Relaxed structures from a DFT study of interstitial O at the Σ11 (113)[1-10] symmetric tilt grain boundary in L12 Al3Sc

They can include metastable forms and reference structures, such as a clean host or a free molecule. Learned potentials proposed many of the starting structures, and made any amorphous part.

A periodic cell (Al132OSc44), relaxed in r2SCAN with the first 24 atoms held:
177
Lattice="11.5587 0 0 -2.8897 9.5839 0 0 0 27.6791" pbc="T T T"
Al 4.335 4.705 0
Al 10.114 4.705 0
Sc 1.445 4.833 0
Sc 7.224 4.833 0
Al 0.033 9.565 0
Al 2.856 9.565 0
Al 5.812 9.565 0
Al 8.636 9.565 0
Al -0.01 2.573 1.354
Al 2.9 2.573 1.354
Al 5.769 2.573 1.354
Al 8.679 2.573 1.354
Al 1.445 7.404 1.386
Al 7.224 7.404 1.386
Sc -1.445 7.397 1.471
Sc 4.335 7.397 1.471
Sc -1.445 7.397 26.208
Sc 4.335 7.397 26.208
Al -0.01 2.573 26.325
Al 2.9 2.573 26.325
Al 5.769 2.573 26.325
Al 8.679 2.573 26.325
Al 1.445 7.404 26.293
Al 7.224 7.404 26.293
Al 0.007 5.189 2.549
Al 2.883 5.189 2.548
Al 5.788 5.189 2.549
Al 8.661 5.19 2.549
Sc 4.334 0.412 2.612
Sc 10.113 0.413 2.613
Al 1.445 0.465 2.554
Al 7.224 0.466 2.554
Sc 1.446 3.048 3.828
Sc 7.225 3.049 3.83
Al 4.335 3.05 3.803
Al 10.114 3.051 3.804
Al 0.003 7.844 3.843
Al 2.887 7.845 3.844
Al 5.783 7.845 3.846
Al 8.664 7.845 3.846
Sc -1.446 5.663 5.031
Al 1.445 5.666 5.038
Sc 4.336 5.662 5.032
Al 7.224 5.668 5.044
Al 0.001 0.879 5.059
Al 2.886 0.877 5.058
Al 5.782 0.877 5.059
Al 8.666 0.879 5.061
Al -0.003 3.494 6.293
Al 2.894 3.491 6.293
Al 5.777 3.495 6.296
Al 8.67 3.498 6.296
Al -1.447 8.277 6.295
Sc 1.444 8.28 6.284
Al 4.337 8.277 6.296
Sc 7.224 8.285 6.295
Sc 1.442 1.31 7.518
Al 4.335 1.313 7.516
Sc 7.227 1.314 7.52
Al 10.113 1.321 7.517
Al -0.003 6.095 7.516
Al 2.892 6.096 7.516
Al 5.778 6.101 7.525
Al 8.668 6.099 7.525
Al -0.002 8.706 8.735
Al 2.892 8.706 8.736
Al 1.443 3.923 8.766
Sc 4.333 3.929 8.789
Al 7.224 3.932 8.777
Sc 10.113 3.934 8.795
Al 5.782 8.719 8.758
Al 8.664 8.719 8.759
Al 2.879 1.749 9.966
Al 5.79 1.749 9.966
Al 0.002 1.752 9.975
Al 8.665 1.754 9.977
Al -1.445 6.541 10.021
Sc 1.443 6.524 9.967
Al 4.333 6.54 10.016
Sc 7.224 6.551 9.999
Al 1.444 9.117 11.115
Sc -1.45 9.181 11.203
Sc 4.338 9.181 11.206
Al 0.012 4.4 11.279
Al 2.882 4.41 11.271
Al 5.785 4.416 11.274
Al 8.656 4.407 11.281
Al 7.223 9.134 11.263
Sc 4.335 2.203 12.341
Al 1.42 2.185 12.448
Sc 10.114 2.204 12.361
Al 7.249 2.187 12.45
Al -0.002 7.029 12.467
Al 2.889 7.027 12.468
Al 5.766 7.025 12.483
Al 8.681 7.027 12.483
Al -0.016 0.053 13.839
Al 8.683 0.058 13.838
O 4.333 0.705 13.839
Sc 1.451 4.753 13.838
Sc 7.217 4.759 13.839
Al -1.441 4.904 13.838
Al 4.329 4.864 13.837
Al -0.2 9.479 13.838
Al 3.087 9.482 13.839
Al 1.416 2.183 15.224
Al 7.246 2.187 15.227
Al -0.003 7.028 15.209
Al 2.889 7.027 15.209
Al 5.766 7.025 15.194
Al 8.682 7.027 15.194
Sc 4.332 2.204 15.337
Sc 10.11 2.203 15.316
Al 0.013 4.399 16.398
Al 2.881 4.411 16.406
Al 5.785 4.415 16.403
Al 8.655 4.408 16.397
Al 7.222 9.133 16.413
Sc -1.45 9.182 16.474
Sc 4.338 9.181 16.472
Al 1.444 9.116 16.561
Al 2.879 1.748 17.712
Al 5.787 1.75 17.711
Al 0.001 1.752 17.702
Al 8.665 1.753 17.701
Al -1.445 6.541 17.656
Sc 1.443 6.524 17.71
Al 4.333 6.541 17.662
Sc 7.224 6.55 17.678
Al 1.443 3.923 18.911
Sc 4.333 3.929 18.888
Al 7.224 3.932 18.9
Sc 10.114 3.934 18.883
Al -0.003 8.706 18.942
Al 2.891 8.706 18.942
Al 5.781 8.718 18.919
Al 8.663 8.719 18.919
Sc 1.442 1.311 20.16
Al 4.334 1.313 20.163
Sc 7.226 1.314 20.158
Al 10.113 1.321 20.162
Al -0.002 6.094 20.161
Al 2.892 6.096 20.162
Al 5.778 6.101 20.153
Al 8.668 6.099 20.153
Al -0.003 3.495 21.384
Al 2.893 3.492 21.386
Al 5.777 3.495 21.382
Al 8.67 3.498 21.382
Al -1.448 8.276 21.383
Sc 1.443 8.28 21.394
Al 4.336 8.276 21.381
Sc 7.223 8.284 21.383
Al 0.001 0.878 22.619
Al 2.887 0.877 22.621
Al 5.782 0.878 22.619
Al 8.668 0.879 22.618
Sc -1.446 5.663 22.648
Al 1.445 5.665 22.64
Sc 4.335 5.662 22.646
Al 7.224 5.667 22.634
Sc 7.224 3.049 23.848
Al 0.002 7.845 23.835
Al 2.888 7.844 23.835
Al 5.783 7.846 23.831
Al 8.665 7.845 23.833
Sc 1.445 3.048 23.851
Al 4.335 3.05 23.876
Al 10.113 3.05 23.874
Sc 4.335 0.412 25.067
Sc 10.114 0.412 25.066
Al 1.445 0.467 25.126
Al 7.224 0.467 25.126
Al 0.008 5.189 25.129
Al 2.882 5.19 25.131
Al 5.787 5.189 25.129
Al 8.66 5.191 25.129

A periodic cell (Al132OSc44), relaxed in r2SCAN with the first 24 atoms held:
177
Lattice="11.5587 0 0 -2.8897 9.5839 0 0 0 27.6791" pbc="T T T"
Al 4.335 4.705 0
Al 10.114 4.705 0
Sc 1.445 4.833 0
Sc 7.224 4.833 0
Al 0.033 9.565 0
Al 2.856 9.565 0
Al 5.812 9.565 0
Al 8.636 9.565 0
Al -0.01 2.573 1.354
Al 2.9 2.573 1.354
Al 5.769 2.573 1.354
Al 8.679 2.573 1.354
Al 1.445 7.404 1.386
Al 7.224 7.404 1.386
Sc -1.445 7.397 1.471
Sc 4.335 7.397 1.471
Sc -1.445 7.397 26.208
Sc 4.335 7.397 26.208
Al -0.01 2.573 26.325
Al 2.9 2.573 26.325
Al 5.769 2.573 26.325
Al 8.679 2.573 26.325
Al 1.445 7.404 26.293
Al 7.224 7.404 26.293
Sc 4.334 0.411 2.615
Sc 10.114 0.412 2.615
Al 1.445 0.466 2.559
Al 7.224 0.466 2.557
Al 0.008 5.189 2.553
Al 2.883 5.19 2.553
Al 5.787 5.19 2.553
Al 8.661 5.191 2.552
Sc 1.446 3.049 3.837
Al 4.335 3.05 3.81
Sc 7.224 3.049 3.835
Al 10.114 3.05 3.808
Al 0.003 7.845 3.852
Al 2.887 7.845 3.854
Al 5.782 7.844 3.85
Al 8.666 7.845 3.852
Sc -1.443 5.661 5.039
Sc 4.334 5.66 5.041
Al 7.224 5.668 5.047
Al 0.003 0.875 5.067
Al 2.885 0.875 5.069
Al 5.78 0.877 5.067
Al 8.664 0.874 5.065
Al 1.446 5.667 5.051
Al 0.001 3.494 6.304
Al 2.891 3.493 6.309
Al 5.778 3.494 6.305
Al 8.672 3.494 6.301
Al -1.445 8.275 6.311
Sc 1.445 8.282 6.309
Al 4.333 8.274 6.314
Sc 7.223 8.28 6.301
Sc 1.447 1.31 7.54
Al 4.334 1.318 7.525
Sc 7.222 1.311 7.53
Al 10.112 1.317 7.52
Al -0.002 6.097 7.535
Al 2.889 6.097 7.54
Al 5.774 6.1 7.534
Al 8.67 6.096 7.529
Al 1.444 3.924 8.799
Sc 4.332 3.93 8.806
Al 7.223 3.926 8.787
Sc 10.112 3.93 8.793
Al 0.004 8.719 8.769
Al 2.886 8.72 8.768
Al 5.782 8.717 8.765
Al 8.663 8.709 8.758
Al -0.013 1.734 9.969
Al 2.887 1.745 10.008
Al 5.785 1.744 9.982
Al 8.667 1.752 9.986
Al -1.453 6.537 10.009
Al 4.333 6.548 10.031
Sc 7.221 6.546 10
Sc 1.44 6.554 10.015
Sc -1.468 9.152 11.198
Sc 4.338 9.186 11.215
Al -0.003 4.414 11.283
Al 2.874 4.413 11.308
Al 5.797 4.408 11.277
Al 8.663 4.399 11.284
Al 1.429 9.139 11.313
Al 7.216 9.125 11.274
Al 1.459 2.198 12.415
Sc 4.356 2.219 12.376
Al 7.239 2.191 12.447
Sc 10.134 2.193 12.366
Al -0.042 6.997 12.472
Al 2.903 7.042 12.483
Al 5.769 7.025 12.481
Al 8.663 7.008 12.485
Al 0.029 0.004 13.839
Al 5.845 0.01 13.839
Al 8.644 0.027 13.837
O 2.764 1.838 13.838
Sc 7.207 4.754 13.839
Sc 1.4 4.87 13.839
Al 4.323 4.938 13.837
Al 10.086 4.874 13.836
Al -0.075 9.496 13.838
Al 7.233 2.19 15.227
Al -0.043 6.997 15.204
Al 2.902 7.041 15.195
Al 5.768 7.024 15.195
Al 8.662 7.009 15.192
Al 1.456 2.197 15.26
Sc 4.352 2.217 15.302
Sc 10.129 2.194 15.31
Al -0.003 4.412 16.394
Al 2.872 4.413 16.37
Al 5.797 4.407 16.401
Al 8.661 4.399 16.393
Al 1.427 9.138 16.363
Al 7.214 9.125 16.402
Sc -1.47 9.152 16.479
Sc 4.335 9.186 16.463
Al 4.332 6.548 17.646
Al -0.016 1.735 17.707
Al 2.884 1.745 17.67
Al 5.782 1.744 17.696
Al 8.665 1.751 17.693
Al -1.453 6.538 17.668
Sc 7.22 6.545 17.678
Sc 1.438 6.553 17.662
Al 1.443 3.924 18.878
Sc 4.331 3.929 18.871
Al 7.222 3.926 18.891
Sc 10.111 3.93 18.884
Al 0.001 8.718 18.908
Al 2.884 8.719 18.909
Al 5.78 8.716 18.912
Al 8.662 8.708 18.92
Sc 1.446 1.31 20.138
Sc 7.221 1.311 20.148
Al -0.003 6.096 20.143
Al 2.888 6.095 20.138
Al 5.773 6.099 20.144
Al 8.668 6.095 20.149
Al 4.334 1.318 20.153
Al 10.111 1.318 20.159
Al -0.001 3.495 21.373
Al 2.89 3.494 21.37
Al 5.777 3.495 21.373
Al 8.67 3.494 21.377
Al -1.447 8.274 21.366
Sc 1.443 8.281 21.369
Al 4.332 8.273 21.364
Sc 7.221 8.28 21.377
Al 0.003 0.875 22.61
Al 2.886 0.875 22.61
Al 5.78 0.876 22.611
Al 8.664 0.875 22.613
Sc -1.445 5.661 22.639
Al 1.444 5.667 22.628
Sc 4.332 5.66 22.638
Al 7.223 5.667 22.631
Sc 1.445 3.049 23.842
Sc 7.223 3.049 23.844
Al 0.002 7.845 23.826
Al 2.888 7.845 23.824
Al 5.78 7.844 23.827
Al 8.667 7.844 23.827
Al 4.333 3.048 23.868
Al 10.113 3.049 23.87
Sc 4.334 0.411 25.064
Sc 10.114 0.412 25.064
Al 1.445 0.466 25.122
Al 7.224 0.467 25.123
Al 0.008 5.189 25.125
Al 2.881 5.19 25.125
Al 5.787 5.189 25.125
Al 8.66 5.191 25.127

A periodic cell (Al132OSc44), relaxed in r2SCAN with the first 24 atoms held:
177
Lattice="11.5587 0 0 -2.8897 9.5839 0 0 0 27.6791" pbc="T T T"
Al 4.335 4.705 0
Al 10.114 4.705 0
Sc 1.445 4.833 0
Sc 7.224 4.833 0
Al 0.033 9.565 0
Al 2.856 9.565 0
Al 5.812 9.565 0
Al 8.636 9.565 0
Al -0.01 2.573 1.354
Al 2.9 2.573 1.354
Al 5.769 2.573 1.354
Al 8.679 2.573 1.354
Al 1.445 7.404 1.386
Al 7.224 7.404 1.386
Sc -1.445 7.397 1.471
Sc 4.335 7.397 1.471
Sc -1.445 7.397 26.208
Sc 4.335 7.397 26.208
Al -0.01 2.573 26.325
Al 2.9 2.573 26.325
Al 5.769 2.573 26.325
Al 8.679 2.573 26.325
Al 1.445 7.404 26.293
Al 7.224 7.404 26.293
Al 0.008 5.19 2.549
Al 2.884 5.189 2.549
Al 8.662 5.191 2.55
Sc 4.335 0.411 2.611
Sc 10.114 0.412 2.612
Al 1.446 0.466 2.555
Al 7.225 0.466 2.554
Al 5.788 5.19 2.55
Sc 1.446 3.049 3.829
Al 4.335 3.049 3.802
Sc 7.227 3.048 3.829
Al 10.115 3.051 3.804
Al 0.004 7.846 3.848
Al 2.888 7.845 3.848
Al 5.783 7.845 3.848
Al 8.666 7.846 3.849
Sc -1.444 5.663 5.032
Al 1.445 5.668 5.044
Sc 4.336 5.66 5.034
Al 7.225 5.667 5.043
Al 0.003 0.878 5.062
Al 2.886 0.875 5.06
Al 5.783 0.875 5.061
Al 8.668 0.875 5.062
Al 0 3.496 6.295
Al 2.892 3.491 6.287
Al 5.781 3.491 6.29
Al 8.676 3.492 6.293
Al -1.444 8.278 6.303
Sc 1.444 8.282 6.298
Al 4.336 8.275 6.303
Sc 7.224 8.283 6.3
Sc 1.448 1.315 7.525
Al 4.337 1.314 7.515
Sc 7.231 1.306 7.524
Al 10.117 1.32 7.521
Al -0.006 6.103 7.524
Al 2.888 6.099 7.522
Al 5.776 6.098 7.524
Al 8.672 6.099 7.522
Al 1.443 3.931 8.774
Sc 4.326 3.925 8.757
Al 7.226 3.92 8.765
Sc 10.116 3.937 8.788
Al 0.002 8.722 8.761
Al 2.889 8.709 8.759
Al 5.785 8.715 8.765
Al 8.671 8.722 8.762
Al 5.786 1.748 9.966
Al 0.006 1.758 9.975
Al 2.886 1.761 9.979
Al 8.672 1.753 9.977
Al -1.446 6.55 10.024
Sc 1.439 6.547 9.99
Al 4.333 6.525 10.043
Sc 7.232 6.54 9.986
Al 5.818 4.332 11.188
Sc -1.444 9.197 11.216
Sc 4.33 9.185 11.211
Al 0.018 4.408 11.275
Al 2.902 4.415 11.28
Al 8.672 4.407 11.28
Al 1.435 9.136 11.256
Al 7.248 9.157 11.253
Al 1.455 2.203 12.449
Sc 4.352 2.191 12.358
Sc 10.126 2.21 12.363
Al 5.808 7.106 12.376
Al 7.245 2.169 12.452
Al -0.027 7.03 12.479
Al 8.669 7.036 12.485
Al 2.828 7.052 12.477
Al 0.025 0.025 13.839
Al 2.856 0.033 13.837
Al 5.827 0.024 13.839
Al 8.664 0.021 13.838
Al 4.249 4.702 13.838
Sc 7.252 4.702 13.838
Sc 1.431 4.791 13.839
Al -1.437 4.895 13.837
O 5.518 6.045 13.839
Al 1.447 2.202 15.225
Al 7.237 2.168 15.224
Al -0.03 7.029 15.198
Al 8.668 7.037 15.191
Al 2.827 7.051 15.2
Sc 4.345 2.191 15.319
Sc 10.118 2.21 15.314
Al 5.806 7.106 15.301
Al 0.016 4.407 16.402
Al 2.899 4.415 16.397
Al 8.668 4.408 16.398
Al 1.433 9.135 16.419
Al 7.245 9.156 16.422
Al 5.815 4.331 16.489
Sc -1.447 9.197 16.462
Sc 4.328 9.185 16.466
Al 4.33 6.525 17.634
Al 5.781 1.747 17.711
Al 0.003 1.759 17.701
Al 2.883 1.761 17.699
Al 8.669 1.752 17.701
Al -1.448 6.549 17.653
Sc 1.437 6.546 17.687
Sc 7.229 6.54 17.691
Al 1.441 3.93 18.903
Sc 4.324 3.926 18.92
Al 7.224 3.92 18.913
Sc 10.114 3.937 18.889
Al -0.001 8.721 18.916
Al 2.886 8.71 18.918
Al 5.781 8.714 18.912
Al 8.668 8.722 18.916
Sc 1.446 1.315 20.152
Al 4.335 1.314 20.163
Sc 7.228 1.306 20.153
Al 10.115 1.32 20.157
Al -0.007 6.103 20.153
Al 2.886 6.099 20.156
Al 5.773 6.098 20.153
Al 8.67 6.098 20.156
Al -0.002 3.496 21.383
Al 2.89 3.491 21.391
Al 5.778 3.49 21.388
Al 8.674 3.492 21.385
Al -1.447 8.278 21.374
Sc 1.442 8.281 21.38
Al 4.333 8.273 21.375
Sc 7.221 8.282 21.378
Al 0.002 0.877 22.616
Al 2.886 0.876 22.619
Al 5.781 0.875 22.617
Al 8.667 0.875 22.616
Sc -1.446 5.662 22.646
Al 1.443 5.667 22.634
Sc 4.333 5.66 22.644
Al 7.224 5.667 22.635
Sc 1.444 3.049 23.85
Sc 7.224 3.048 23.849
Al 0.002 7.846 23.83
Al 2.887 7.845 23.83
Al 5.781 7.845 23.829
Al 8.666 7.845 23.83
Al 4.334 3.049 23.877
Al 10.114 3.05 23.875
Sc 4.334 0.411 25.067
Sc 10.114 0.412 25.066
Al 1.445 0.467 25.125
Al 7.224 0.466 25.125
Al 0.007 5.189 25.129
Al 2.881 5.191 25.13
Al 5.787 5.189 25.128
Al 8.659 5.191 25.129

A periodic cell (Al132OSc44), relaxed in r2SCAN with the first 24 atoms held:
177
Lattice="11.5587 0 0 -2.8897 9.5839 0 0 0 27.6791" pbc="T T T"
Al 4.335 4.705 0
Al 10.114 4.705 0
Sc 1.445 4.833 0
Sc 7.224 4.833 0
Al 0.033 9.565 0
Al 2.856 9.565 0
Al 5.812 9.565 0
Al 8.636 9.565 0
Al -0.01 2.573 1.354
Al 2.9 2.573 1.354
Al 5.769 2.573 1.354
Al 8.679 2.573 1.354
Al 1.445 7.404 1.386
Al 7.224 7.404 1.386
Sc -1.445 7.397 1.471
Sc 4.335 7.397 1.471
Sc -1.445 7.397 26.208
Sc 4.335 7.397 26.208
Al -0.01 2.573 26.325
Al 2.9 2.573 26.325
Al 5.769 2.573 26.325
Al 8.679 2.573 26.325
Al 1.445 7.404 26.293
Al 7.224 7.404 26.293
Sc 4.333 0.411 2.613
Sc 10.113 0.412 2.614
Al 1.444 0.466 2.557
Al 7.223 0.466 2.556
Al 0.008 5.189 2.552
Al 2.882 5.19 2.551
Al 5.788 5.19 2.551
Al 8.661 5.191 2.552
Sc 1.445 3.049 3.833
Al 4.334 3.05 3.806
Sc 7.224 3.048 3.834
Al 10.113 3.05 3.807
Al 5.782 7.844 3.849
Al 8.666 7.845 3.85
Al 0.003 7.845 3.85
Al 2.887 7.846 3.852
Sc -1.443 5.66 5.037
Al 1.446 5.668 5.047
Sc 4.337 5.661 5.036
Al 7.226 5.667 5.045
Al 0.002 0.875 5.065
Al 2.885 0.875 5.065
Al 5.78 0.876 5.065
Al 8.663 0.874 5.064
Al 0 3.493 6.301
Al 2.891 3.494 6.298
Al 5.78 3.495 6.3
Al 8.672 3.491 6.3
Al -1.446 8.274 6.307
Sc 1.443 8.284 6.305
Al 4.334 8.275 6.31
Sc 7.223 8.279 6.298
Sc 1.447 1.308 7.533
Al 4.333 1.318 7.522
Sc 7.218 1.312 7.532
Al 10.11 1.314 7.519
Al -0.002 6.095 7.528
Al 2.893 6.102 7.524
Al 5.778 6.102 7.53
Al 8.67 6.093 7.529
Al 1.449 3.929 8.775
Sc 4.34 3.933 8.78
Al 7.225 3.924 8.788
Sc 10.116 3.924 8.797
Al 0.005 8.72 8.764
Al 2.888 8.722 8.767
Al 5.786 8.72 8.765
Al 8.668 8.703 8.756
Al -0.03 1.713 9.952
Al 5.763 1.749 9.997
Al 2.875 1.757 9.996
Al 8.649 1.754 9.984
Al -1.443 6.527 10.014
Al 4.336 6.549 10.021
Sc 7.229 6.542 10.004
Sc 1.442 6.559 9.989
Al 2.89 4.437 11.222
Sc -1.445 9.142 11.207
Sc 4.331 9.188 11.219
Al 0.039 4.369 11.285
Al 5.79 4.396 11.282
Al 8.668 4.396 11.279
Al 1.438 9.141 11.297
Al 7.225 9.121 11.272
Al 1.388 2.135 12.37
Sc 4.257 2.238 12.398
Sc 10.096 2.179 12.361
Al 7.195 2.194 12.451
Al 0.002 6.935 12.471
Al 2.895 7.033 12.483
Al 5.781 7.035 12.48
Al 8.688 7.005 12.489
Al 0.033 0.041 13.838
Al 5.791 0.047 13.839
Al 8.61 0.021 13.837
O 2.478 2.494 13.839
Sc 1.544 4.701 13.838
Al -1.407 4.848 13.836
Sc 7.25 4.767 13.839
Al 4.4 5.003 13.837
Al -0.076 9.309 13.838
Al 7.19 2.193 15.225
Al 0.001 6.935 15.206
Al 2.894 7.032 15.194
Al 5.78 7.034 15.197
Al 8.688 7.006 15.188
Al 1.384 2.135 15.305
Sc 4.253 2.237 15.279
Sc 10.092 2.18 15.315
Al 0.039 4.369 16.391
Al 5.79 4.396 16.395
Al 8.667 4.397 16.398
Al 1.437 9.14 16.378
Al 7.224 9.121 16.404
Al 2.888 4.438 16.456
Sc -1.447 9.143 16.47
Sc 4.329 9.188 16.459
Al -0.032 1.714 17.724
Al 5.762 1.75 17.679
Al 2.874 1.757 17.681
Al 8.648 1.753 17.694
Al -1.443 6.529 17.662
Al 4.335 6.549 17.656
Sc 7.229 6.542 17.674
Sc 1.442 6.558 17.689
Al 1.449 3.929 18.902
Sc 4.34 3.933 18.897
Al 7.225 3.924 18.889
Sc 10.116 3.924 18.88
Al 0.003 8.719 18.912
Al 2.886 8.722 18.91
Al 5.784 8.719 18.911
Al 8.667 8.703 18.921
Sc 1.446 1.308 20.145
Sc 7.217 1.312 20.145
Al -0.002 6.094 20.149
Al 5.779 6.101 20.147
Al 8.669 6.093 20.149
Al 4.333 1.318 20.156
Al 10.109 1.314 20.16
Al 2.892 6.101 20.153
Al -0.001 3.494 21.377
Al 2.891 3.494 21.38
Al 5.779 3.496 21.378
Al 8.671 3.492 21.378
Al -1.447 8.273 21.37
Sc 1.442 8.284 21.373
Al 4.333 8.274 21.367
Sc 7.222 8.278 21.38
Al 0.002 0.875 22.613
Al 2.886 0.875 22.614
Al 5.781 0.876 22.613
Al 8.663 0.875 22.614
Sc -1.445 5.66 22.641
Al 1.445 5.668 22.632
Sc 4.336 5.661 22.643
Al 7.225 5.666 22.633
Sc 1.444 3.049 23.845
Sc 7.223 3.048 23.845
Al 0.002 7.845 23.828
Al 2.887 7.845 23.826
Al 5.781 7.844 23.829
Al 8.666 7.844 23.829
Al 4.333 3.048 23.872
Al 10.113 3.049 23.871
Sc 4.334 0.411 25.065
Sc 10.113 0.412 25.064
Al 1.445 0.466 25.124
Al 7.224 0.467 25.124
Al 0.008 5.189 25.126
Al 2.881 5.19 25.128
Al 5.787 5.189 25.127
Al 8.66 5.191 25.127

A periodic cell (Al132OSc44), relaxed in r2SCAN with the first 24 atoms held:
177
Lattice="11.5587 0 0 -2.8897 9.5839 0 0 0 27.6791" pbc="T T T"
Al 4.335 4.705 0
Al 10.114 4.705 0
Sc 1.445 4.833 0
Sc 7.224 4.833 0
Al 0.033 9.565 0
Al 2.856 9.565 0
Al 5.812 9.565 0
Al 8.636 9.565 0
Al -0.01 2.573 1.354
Al 2.9 2.573 1.354
Al 5.769 2.573 1.354
Al 8.679 2.573 1.354
Al 1.445 7.404 1.386
Al 7.224 7.404 1.386
Sc -1.445 7.397 1.471
Sc 4.335 7.397 1.471
Sc -1.445 7.397 26.208
Sc 4.335 7.397 26.208
Al -0.01 2.573 26.325
Al 2.9 2.573 26.325
Al 5.769 2.573 26.325
Al 8.679 2.573 26.325
Al 1.445 7.404 26.293
Al 7.224 7.404 26.293
Sc 4.331 0.413 2.615
Sc 10.11 0.413 2.615
Al 1.442 0.466 2.556
Al 7.221 0.467 2.556
Al 0.004 5.19 2.551
Al 2.879 5.191 2.551
Al 5.784 5.19 2.553
Al 8.658 5.191 2.551
Sc 1.441 3.049 3.83
Sc 7.22 3.05 3.832
Al 4.33 3.052 3.808
Al 10.109 3.052 3.807
Al -0.001 7.846 3.85
Al 2.882 7.847 3.85
Al 5.777 7.846 3.85
Al 8.662 7.847 3.85
Sc -1.452 5.664 5.037
Al 1.438 5.669 5.043
Sc 4.327 5.664 5.037
Al 7.216 5.67 5.045
Al -0.004 0.878 5.065
Al 2.879 0.877 5.065
Al 5.775 0.879 5.065
Al 8.657 0.877 5.065
Al -0.01 3.497 6.297
Al 2.883 3.496 6.298
Al 5.769 3.498 6.301
Al 8.66 3.496 6.298
Al -1.453 8.278 6.31
Sc 1.436 8.284 6.303
Al 4.327 8.278 6.309
Sc 7.215 8.285 6.303
Sc 1.435 1.314 7.528
Al 4.323 1.321 7.521
Sc 7.212 1.314 7.529
Al 10.102 1.321 7.519
Al -0.012 6.099 7.526
Al 2.879 6.098 7.525
Al 5.765 6.103 7.531
Al 8.655 6.099 7.527
Al 1.428 3.927 8.781
Sc 4.318 3.935 8.794
Al 7.207 3.931 8.784
Sc 10.095 3.932 8.787
Al -0.004 8.724 8.768
Al 2.877 8.722 8.765
Al 5.773 8.721 8.766
Al 8.655 8.72 8.77
Al 5.764 1.75 9.985
Al -0.018 1.75 9.974
Al 2.873 1.751 9.978
Al 8.646 1.755 9.979
Al -1.46 6.543 10.011
Sc 1.439 6.545 9.979
Al 4.323 6.549 10.021
Sc 7.209 6.551 10.001
Sc -1.458 9.182 11.229
Sc 4.329 9.184 11.22
Al -0.013 4.406 11.261
Al 2.868 4.421 11.275
Al 5.772 4.41 11.277
Al 8.642 4.409 11.272
Al 1.43 9.127 11.29
Al 7.212 9.13 11.283
Al 1.389 2.232 12.414
Sc 4.305 2.218 12.365
Al 7.199 2.198 12.449
Sc 10.077 2.208 12.354
Al -0.036 6.96 12.414
Al 2.879 7.031 12.498
Al 5.754 7.021 12.485
Al 8.67 7.016 12.496
Al 2.826 0.176 13.696
Al 8.639 0.038 13.84
Al 0.001 0.063 13.814
Al 5.859 0.075 13.829
Sc 1.44 4.772 13.83
Sc 7.217 4.765 13.836
Al -1.46 4.886 13.828
Al 4.334 4.906 13.838
O 0.166 8.669 15.134
Al 1.493 2.203 15.205
Al 7.282 2.206 15.236
Al -0.009 6.853 15.233
Al 2.925 6.992 15.217
Al 5.768 7.028 15.2
Al 8.646 6.989 15.198
Sc 10.151 2.203 15.311
Sc 4.414 2.282 15.294
Al 0.052 4.35 16.435
Al 2.91 4.404 16.397
Al 5.818 4.429 16.411
Al 8.679 4.404 16.401
Al 1.468 9.125 16.421
Al 7.207 9.133 16.406
Sc -1.489 9.186 16.433
Sc 4.329 9.188 16.453
Al -1.417 6.54 17.635
Al 2.916 1.735 17.661
Al 0.007 1.752 17.705
Al 5.806 1.76 17.693
Al 8.68 1.752 17.695
Sc 1.486 6.498 17.723
Al 4.36 6.545 17.666
Sc 7.238 6.55 17.689
Al 1.462 3.91 18.909
Sc 4.348 3.926 18.884
Al 7.24 3.927 18.897
Sc 10.13 3.935 18.89
Al 0.022 8.711 18.875
Al 2.911 8.706 18.923
Al 5.791 8.719 18.913
Al 8.675 8.711 18.915
Sc 1.459 1.301 20.141
Al 4.345 1.311 20.146
Sc 7.237 1.311 20.148
Al 10.126 1.317 20.157
Al 0.01 6.091 20.155
Al 2.907 6.087 20.163
Al 5.789 6.096 20.153
Al 8.678 6.095 20.155
Al 0.009 3.489 21.381
Al 2.903 3.484 21.379
Al 5.788 3.491 21.379
Al 8.679 3.491 21.382
Al -1.437 8.272 21.37
Sc 1.451 8.279 21.368
Al 4.343 8.272 21.37
Sc 7.235 8.279 21.377
Al 0.01 0.873 22.613
Al 2.894 0.872 22.61
Al 5.788 0.873 22.612
Al 8.672 0.874 22.614
Sc -1.439 5.659 22.64
Al 1.452 5.664 22.633
Sc 4.343 5.657 22.643
Al 7.232 5.664 22.633
Sc 1.449 3.045 23.846
Sc 7.228 3.045 23.848
Al 0.008 7.843 23.828
Al 2.892 7.843 23.826
Al 5.787 7.844 23.828
Al 8.674 7.845 23.827
Al 4.339 3.046 23.871
Al 10.118 3.049 23.871
Sc 4.338 0.41 25.064
Sc 10.117 0.412 25.064
Al 1.448 0.465 25.123
Al 7.227 0.465 25.122
Al 0.011 5.188 25.126
Al 2.884 5.189 25.127
Al 5.789 5.187 25.128
Al 8.663 5.19 25.126
